Relaxed surfaces of GaAl2P3 (Cc)

Miller indices refer to the conventional cell with roughly a = 6.7 Å, b = 11.6 Å, c = 6.7 Å, beta = 109.5°. A slab's termination, or an adsorbate's site, needn't be the most stable one. Unless it was free, the lattice is the bulk crystal's, which may come from another functional.

A (010) slab (8 Al, 4 Ga and 12 P atoms), relaxed in r2SCAN:
24
Lattice="6.7015 0 0 -2.2346 6.3178 0 0 0 23.6179" pbc="T T F"
P 5.622 0.768 6.795
P 1.151 3.922 6.801
Ga -0.871 2.985 7.415
Al 1.361 6.147 7.421
Al 6.621 0.057 8.815
Al 2.157 3.216 8.819
P 2.151 0.849 8.935
P 4.388 4.007 8.929
P 5.527 0.831 10.804
P 1.059 3.989 10.808
Ga 3.285 0.047 10.883
Al 5.514 3.207 10.88
Al 6.631 0.048 12.738
Ga 2.168 3.206 12.735
P 2.176 0.83 12.81
P 4.409 3.99 12.813
P 5.506 0.848 14.689
P 1.034 4.007 14.683
Al 3.274 0.057 14.799
Al 5.504 3.216 14.803
Al 2.478 2.988 16.196
Ga -1.989 6.144 16.203
P 2.268 0.764 16.817
P 4.505 3.926 16.823

A (101) slab (24 Al, 12 Ga and 36 P atoms), relaxed in r2SCAN with the first 24 atoms held:
72
Lattice="10.9438 0 0 0 11.6061 0 0 0 23.6142" pbc="T T F"
Ga 2.736 0.964 10.84
Al 8.209 0.967 10.839
P 4.103 2.899 10.841
P 9.575 2.904 10.841
Al 2.737 4.836 10.839
Ga 8.207 4.839 10.84
P 4.104 6.771 10.839
P 9.577 6.769 10.84
Al 2.735 8.706 10.841
Al 8.207 8.703 10.841
P 4.105 10.64 10.84
P 9.576 10.638 10.839
P 1.368 0.968 12.774
P 6.841 0.966 12.775
Al 5.471 2.9 12.776
Al 10.943 2.903 12.776
P 1.369 4.837 12.775
P 6.84 4.835 12.774
Ga 0 6.767 12.774
Al 5.473 6.77 12.773
P 1.367 8.702 12.776
P 6.839 8.707 12.776
Al 0.001 10.639 12.773
Ga 5.471 10.642 12.774
P 4.22 2.906 6.811
P 9.691 2.897 6.811
P 4.239 6.764 6.8
P 9.695 6.772 6.812
P 4.223 10.637 6.812
P 9.711 10.645 6.8
Al 3.105 0.965 7.407
Ga 8.576 0.961 7.399
Ga 3.104 4.842 7.399
Al 8.577 4.838 7.407
Al 3.109 8.699 7.398
Al 8.581 8.71 7.398
Al 5.434 2.901 8.84
Al 10.906 2.902 8.84
Ga 5.444 6.769 8.847
Al 10.909 6.77 8.837
Al 5.437 10.639 8.837
Ga 10.916 10.64 8.847
P 1.335 0.968 8.915
P 6.809 0.967 8.914
P 1.338 4.836 8.914
P 6.807 4.835 8.915
P 1.34 8.703 8.911
P 6.812 8.706 8.911
P 4.075 2.902 14.706
P 9.547 2.901 14.706
P 4.07 6.77 14.698
P 9.544 6.771 14.701
P 4.072 10.638 14.701
P 9.542 10.639 14.698
Al 2.703 0.968 14.773
Ga 8.174 0.966 14.772
Ga 2.703 4.837 14.772
Al 8.175 4.835 14.773
Al 2.697 8.704 14.777
Al 8.169 8.706 14.777
Al 0.371 2.902 16.221
Al 5.843 2.901 16.221
Al 0.367 6.766 16.216
Ga 5.835 6.767 16.208
Ga 0.363 10.642 16.208
Al 5.839 10.643 16.216
P 1.491 0.961 16.806
P 6.968 0.968 16.813
P 1.496 4.835 16.813
P 6.963 4.842 16.806
P 1.481 8.711 16.806
P 6.953 8.699 16.806

A (33-1) slab (24 Al, 12 Ga and 36 P atoms), relaxed in r2SCAN with the first 24 atoms held:
72
Lattice="6.701 0 0 -0.0011 18.9534 0 0 0 23.6169" pbc="T T F"
Al 0.837 -0.001 10.839
P 5.303 0.79 10.843
Al 5.304 3.159 10.843
P 3.07 3.949 10.841
Ga 3.069 6.317 10.843
P 0.839 7.108 10.84
Ga 0.84 9.476 10.84
P 5.308 10.266 10.841
Al 5.307 12.635 10.841
P 3.071 13.424 10.84
Al 3.07 15.794 10.839
P 0.836 16.583 10.841
Ga 4.186 -0.001 12.777
P 1.956 0.79 12.774
Ga 1.958 3.158 12.774
P 6.425 3.948 12.775
Al 6.424 6.317 12.776
P 4.189 7.106 12.775
Al 4.187 9.476 12.773
P 1.953 10.265 12.775
Al 1.953 12.635 12.774
P 6.42 13.425 12.778
Al 6.421 15.794 12.778
P 4.186 16.584 12.776
P 5.208 0.72 6.809
P 2.982 3.876 6.812
P 0.749 7.04 6.813
P 5.21 10.197 6.81
P 2.96 13.353 6.796
P 0.721 16.515 6.798
Ga 5.01 2.945 7.413
Al 2.777 6.105 7.409
Al 0.539 9.264 7.403
Al 4.996 12.425 7.387
Al 2.762 15.581 7.387
Ga 0.536 18.74 7.404
Al 4.215 0.014 8.845
Al 1.983 3.177 8.839
Al 6.455 6.341 8.837
Al 4.221 9.501 8.84
Ga 1.977 12.657 8.844
Ga 6.446 15.809 8.845
P 1.98 0.805 8.916
P 6.451 3.969 8.921
P 4.219 7.13 8.918
P 1.982 10.288 8.913
P 6.44 13.441 8.907
P 4.207 16.595 8.907
P 5.333 0.804 14.706
P 3.101 3.968 14.701
P 0.863 7.13 14.699
P 5.332 10.286 14.699
P 3.094 13.441 14.704
P 0.858 16.597 14.708
Al 0.871 0.018 14.778
Al 5.336 3.176 14.773
Al 3.097 6.336 14.77
Al 0.868 9.501 14.781
Ga 5.33 12.656 14.778
Ga 3.098 15.811 14.771
Al 1.653 2.948 16.207
Ga 6.122 6.107 16.206
Ga 3.895 9.265 16.208
Al 1.656 12.425 16.226
Al 6.119 15.578 16.232
Al 3.887 18.734 16.219
P 1.859 0.724 16.803
P 6.321 3.884 16.805
P 4.092 7.038 16.806
P 1.867 10.193 16.81
P 6.32 13.35 16.821
P 4.082 16.508 16.815

A (13-3) slab (24 Al, 12 Ga and 36 P atoms), relaxed in r2SCAN with the first 24 atoms held:
72
Lattice="11.607 0 0 3.8692 10.9423 0 0 0 23.6156" pbc="T T F"
P 2.419 0.687 10.842
P 6.288 0.683 10.839
P 10.157 0.683 10.84
Al 4.352 4.786 10.84
Al 8.223 4.789 10.842
Ga 12.093 4.785 10.839
P 2.418 6.155 10.841
P 6.287 6.156 10.84
P 10.16 6.154 10.839
Al 4.356 10.258 10.84
Al 8.221 10.258 10.84
Ga 12.09 10.261 10.842
Ga 2.418 2.054 12.777
Al 6.291 2.051 12.774
Al 10.155 2.051 12.774
P 4.354 3.418 12.775
P 8.223 3.422 12.776
P 12.092 3.419 12.773
Ga 6.29 7.521 12.774
Al 10.156 7.522 12.774
Al 14.027 7.525 12.776
P 4.357 8.889 12.773
P 8.222 8.891 12.776
P 12.091 8.892 12.775
P 2.412 0.803 6.806
P 6.289 0.808 6.8
P 10.162 0.799 6.807
P 2.41 6.268 6.807
P 6.288 6.285 6.796
P 10.164 6.269 6.808
Ga 12.09 5.145 7.411
Al 4.358 5.157 7.392
Al 8.217 5.155 7.392
Ga 4.354 10.621 7.406
Al 8.223 10.626 7.392
Al 12.09 10.624 7.398
Al 2.422 2.017 8.839
Ga 6.289 2.016 8.842
Al 10.153 2.013 8.837
Ga 6.287 7.491 8.842
Al 10.158 7.485 8.838
Al 14.023 7.483 8.837
P 4.356 3.391 8.908
P 8.22 3.391 8.91
P 12.09 3.381 8.92
P 4.353 8.855 8.916
P 8.223 8.861 8.909
P 12.091 8.859 8.914
P 2.42 0.646 14.699
P 6.288 0.654 14.705
P 10.157 0.655 14.703
P 2.419 6.125 14.699
P 6.288 6.118 14.702
P 10.159 6.125 14.706
Al 4.352 4.749 14.777
Ga 8.223 4.754 14.775
Al 12.093 4.751 14.776
Al 4.353 10.22 14.777
Al 8.224 10.218 14.782
Ga 12.092 10.228 14.767
Ga 2.42 2.413 16.206
Al 6.293 2.419 16.222
Al 10.152 2.418 16.222
Al 6.29 7.888 16.212
Al 10.159 7.89 16.222
Ga 14.023 7.887 16.217
P 4.348 3.534 16.808
P 8.223 3.547 16.821
P 12.097 3.533 16.804
P 4.35 9.005 16.808
P 8.222 9.006 16.812
P 12.098 9.02 16.813
